Relaxed surfaces of Sn3Zr9C8 (R-3m)

Miller indices refer to the conventional cell with roughly a = 6.7 Å, c = 70.6 Å. A slab's termination, or an adsorbate's site, needn't be the most stable one. Unless it was free, the lattice is the bulk crystal's, which may come from another functional.

A (0001) slab (24 C, 9 Sn and 27 Zr atoms), relaxed in r2SCAN:
60
Lattice="6.7117 0 0 -3.3558 5.8125 0 0 0 35.7242" pbc="T T F"
Sn 1.679 0.97 7.265
Sn 5.032 0.97 7.265
Sn 0 3.875 7.265
Sn 3.356 3.873 7.265
Zr 0 0 9.854
Zr 3.356 0 9.854
Zr -1.678 2.906 9.854
Zr 1.678 2.906 9.854
C 0 1.936 11.016
C 3.356 1.937 11.021
C -1.679 4.844 11.016
C 1.679 4.844 11.016
Zr 1.678 0.969 12.501
Zr 5.034 0.969 12.501
Zr 0 3.875 12.499
Zr 3.356 3.875 12.501
C 0 0 13.794
C -1.674 2.909 13.778
C 1.674 2.909 13.778
C 0 5.807 13.778
Zr 0 1.937 15.172
Zr 3.356 1.937 15.174
Zr -1.678 4.844 15.172
Zr 1.678 4.844 15.172
C 1.7 0.981 16.488
C 5.012 0.981 16.488
C 3.356 3.85 16.488
C 0 3.875 16.512
Sn 0 0 17.862
Zr 3.356 0 17.862
Zr -1.678 2.906 17.862
Zr 1.678 2.906 17.862
C 3.356 1.937 19.212
C 0 1.963 19.236
C -1.656 4.831 19.236
C 1.656 4.831 19.236
Zr 1.677 0.968 20.552
Zr 5.034 0.968 20.552
Zr 0 3.875 20.55
Zr 3.356 3.876 20.552
C 0 0 21.93
C 3.356 0.005 21.946
C 1.682 2.904 21.946
C 5.029 2.904 21.946
Zr 0 1.938 23.224
Zr 3.356 1.937 23.225
Zr -1.678 4.844 23.224
Zr 1.678 4.844 23.224
C 1.677 0.968 24.708
C 5.035 0.968 24.708
C 0 3.875 24.703
C 3.356 3.876 24.708
Zr 0 0 25.871
Zr 3.356 0 25.87
Zr -1.678 2.906 25.87
Zr 1.678 2.906 25.87
Sn 0 1.939 28.459
Sn 3.356 1.937 28.459
Sn -1.676 4.843 28.459
Sn 1.676 4.843 28.459
